Relaxed structures: Cmcm ZrSi(010) on Fdd2 Sr3P4(010)

6 cells of ZrSi(010) on 2 of Sr3P4(010), with [100] along [101]; the film is strained by +3.3% and −4.8% in the plane and +0.2% along its normal. The learned potential PET-MAD placed the film on the substrate, for up to three pairs of terminations. DFT then relaxed up to 6 Å on each side of the interface, with the rest of the substrate held and the rest of the film rigid, and the same atoms of each slab alone.

The interface (48 P, 36 Si, 36 Sr and 36 Zr atoms), relaxed in r2SCAN+rVV10:
156
Lattice="2.9185 7.1356 0 -8.7556 7.1356 0 0 0 53.76" pbc="T T F"
Sr -0.114 0.204 7.029
Sr -3.033 7.34 7.029
P -5.947 8.416 7.007
P -0.11 8.416 7.007
P -4.349 4.746 8.22
P 1.488 4.746 8.22
P -7.279 9.612 8.319
P -1.442 9.612 8.319
Sr -1.486 3.476 8.507
Sr -4.405 10.611 8.507
P -2.983 5.839 9.657
P -5.901 12.974 9.657
Sr -5.869 7.068 9.767
Sr -0.032 7.068 9.767
Sr -7.281 10.682 11.251
Sr -1.443 10.682 11.251
P -1.505 2.248 11.355
P -4.424 9.384 11.355
P -5.846 5.984 12.707
P -0.009 5.984 12.707
Sr -2.94 7.136 12.688
Sr 2.897 7.136 12.688
P -5.847 8.287 12.668
P -0.009 8.287 12.668
P -4.433 4.876 14.024
P 1.404 4.876 14.024
Sr -1.451 3.6 14.106
Sr -4.37 10.736 14.106
Sr -5.829 7.168 15.608
Sr 0.008 7.168 15.608
P -0.055 1.308 15.691
P -2.974 8.444 15.691
P -1.469 2.417 17.007
Sr 1.438 3.568 17.027
P -1.469 4.719 17.046
P -4.387 9.552 17.007
Sr -1.481 10.703 17.027
P -4.387 11.854 17.046
P -5.892 5.827 18.363
P -0.055 5.827 18.363
Sr -2.911 7.103 18.445
Sr -5.829 14.239 18.445
Sr -1.451 3.535 19.948
Sr -4.37 10.671 19.948
P -7.352 9.395 20.029
P -1.515 9.395 20.029
P -0.009 1.151 21.346
P -2.928 8.287 21.346
P -2.928 5.984 21.385
Sr -5.859 7.136 21.366
Sr -0.022 7.136 21.366
P -5.846 13.12 21.385
P -1.515 4.876 22.702
P -4.433 12.012 22.702
Sr -4.37 3.6 22.784
Sr 1.467 3.6 22.784
Sr 0.008 0.033 24.286
Sr -2.911 7.168 24.286
P -5.892 8.444 24.368
P -0.055 8.444 24.368
Sr -1.481 3.568 25.705
P -4.387 4.719 25.724
P 1.45 4.719 25.724
P -7.306 9.552 25.685
P -1.469 9.552 25.685
Sr -4.4 10.703 25.705
P -2.97 5.818 27.055
Sr -5.833 7.073 27.103
Sr -0.019 7.101 27.117
P -5.884 12.957 27.054
P -1.493 2.243 28.587
Sr 1.433 3.556 28.571
P -4.397 9.328 28.638
Sr -1.505 10.688 28.594
P -5.902 8.301 29.926
P 0.01 6.186 30.029
P 0.027 8.403 30.049
P -5.838 6.054 30.05
Sr -0.033 0.126 30.239
Sr -2.952 7.35 30.506
Sr -1.606 3.854 31.078
Sr -4.684 10.812 31.179
P -4.622 4.911 31.619
P 1.199 4.924 31.572
Si 2.314 5.914 33.348
Si 0.873 2.372 33.47
Si -1.083 7.113 33.489
Si -4.515 8.357 33.485
Si -3.038 11.897 33.547
Si -2.583 3.514 33.782
Zr -3.514 5.952 34.052
Zr -6.935 7.159 34.136
Zr -0.108 4.744 34.18
Zr 1.343 8.3 34.156
Zr -2.061 9.459 34.207
Zr -5.472 10.667 34.306
Zr 2.32 5.911 36.219
Zr 0.855 2.346 36.276
Zr -1.088 7.113 36.292
Zr -4.497 8.322 36.284
Zr -3.02 11.877 36.278
Zr -2.526 3.538 36.387
Si -0.1 4.742 36.921
Si -3.519 5.932 36.892
Si -6.923 7.112 36.911
Si 1.346 8.275 36.919
Si -2.057 9.492 36.932
Si -5.463 10.686 36.974
Si 0.132 0.571 38.523
Si 1.591 4.139 38.523
Si -1.814 5.328 38.523
Si -5.219 6.518 38.523
Si -0.355 8.896 38.523
Si -3.76 10.085 38.523
Zr -0.841 2.95 39.191
Zr -4.246 4.139 39.191
Zr 0.619 6.518 39.191
Zr -2.786 7.707 39.191
Zr -6.191 8.896 39.191
Zr -4.732 12.464 39.191
Zr 0.131 0.571 41.268
Zr 1.591 4.139 41.268
Zr -1.815 5.328 41.268
Zr -5.219 6.518 41.268
Zr -0.355 8.896 41.268
Zr -3.76 10.085 41.268
Si -0.841 2.95 41.934
Si -4.246 4.139 41.934
Si 0.618 6.518 41.934
Si -2.787 7.707 41.934
Si -6.192 8.896 41.934
Si -4.732 12.464 41.934
Si 0.863 2.354 43.51
Si -2.542 3.543 43.51
Si 2.323 5.922 43.51
Si -1.082 7.111 43.51
Si -4.487 8.301 43.51
Si -3.028 11.868 43.51
Zr -0.11 4.732 44.111
Zr -3.515 5.921 44.111
Zr -6.92 7.111 44.111
Zr 1.35 8.3 44.111
Zr -2.055 9.489 44.111
Zr -5.46 10.678 44.111
Zr 0.865 2.352 46.29
Zr -2.54 3.541 46.29
Zr 2.324 5.92 46.29
Zr -1.081 7.109 46.29
Zr -4.486 8.298 46.29
Zr -3.027 11.866 46.29
Si -0.109 4.73 46.824
Si -3.514 5.919 46.824
Si -6.919 7.109 46.824
Si 1.35 8.298 46.824
Si -2.055 9.487 46.824
Si -5.46 10.676 46.824

The strained slab of Cmcm ZrSi(010) alone (36 Si and 36 Zr atoms), relaxed in r2SCAN+rVV10:
72
Lattice="2.9185 7.1356 0 -8.7556 7.1356 0 0 0 26.88" pbc="T T F"
Si 0.848 2.333 6.78
Si -2.557 3.522 6.78
Si 2.308 5.901 6.78
Si -1.097 7.09 6.78
Si -4.502 8.279 6.78
Si -3.043 11.847 6.78
Zr -0.125 4.711 7.344
Zr -3.529 5.901 7.344
Zr -6.934 7.09 7.344
Zr 1.335 8.279 7.344
Zr -2.07 9.468 7.344
Zr -5.475 10.658 7.344
Zr 0.848 2.333 9.524
Zr -2.557 3.522 9.524
Zr 2.308 5.901 9.524
Zr -1.097 7.09 9.524
Zr -4.502 8.279 9.524
Zr -3.043 11.847 9.524
Si -0.124 4.712 10.125
Si -3.53 5.901 10.125
Si -6.934 7.09 10.125
Si 1.335 8.279 10.125
Si -2.07 9.469 10.125
Si -5.475 10.658 10.125
Si 0.119 0.549 11.734
Si 1.578 4.117 11.734
Si -1.827 5.306 11.734
Si -5.232 6.495 11.734
Si -0.368 8.874 11.734
Si -3.773 10.063 11.734
Zr -0.854 2.928 12.402
Zr -4.259 4.117 12.402
Zr 0.606 6.496 12.402
Zr -2.799 7.685 12.402
Zr -6.204 8.874 12.402
Zr -4.745 12.442 12.402
Zr 0.118 0.549 14.479
Zr 1.578 4.117 14.479
Zr -1.827 5.306 14.479
Zr -5.232 6.495 14.479
Zr -0.368 8.874 14.479
Zr -3.773 10.063 14.479
Si -0.854 2.928 15.146
Si -4.259 4.117 15.146
Si 0.605 6.495 15.146
Si -2.8 7.685 15.146
Si -6.205 8.874 15.146
Si -4.745 12.442 15.146
Si 0.85 2.332 16.722
Si -2.554 3.521 16.722
Si 2.31 5.9 16.722
Si -1.095 7.089 16.722
Si -4.5 8.278 16.722
Si -3.041 11.846 16.722
Zr -0.122 4.71 17.323
Zr -3.527 5.899 17.323
Zr -6.932 7.089 17.323
Zr 1.337 8.278 17.323
Zr -2.068 9.467 17.323
Zr -5.473 10.656 17.323
Zr 0.852 2.33 19.502
Zr -2.553 3.519 19.502
Zr 2.311 5.897 19.502
Zr -1.094 7.087 19.502
Zr -4.499 8.276 19.502
Zr -3.04 11.844 19.502
Si -0.122 4.708 20.036
Si -3.527 5.897 20.036
Si -6.932 7.087 20.036
Si 1.337 8.276 20.036
Si -2.068 9.465 20.036
Si -5.473 10.654 20.036
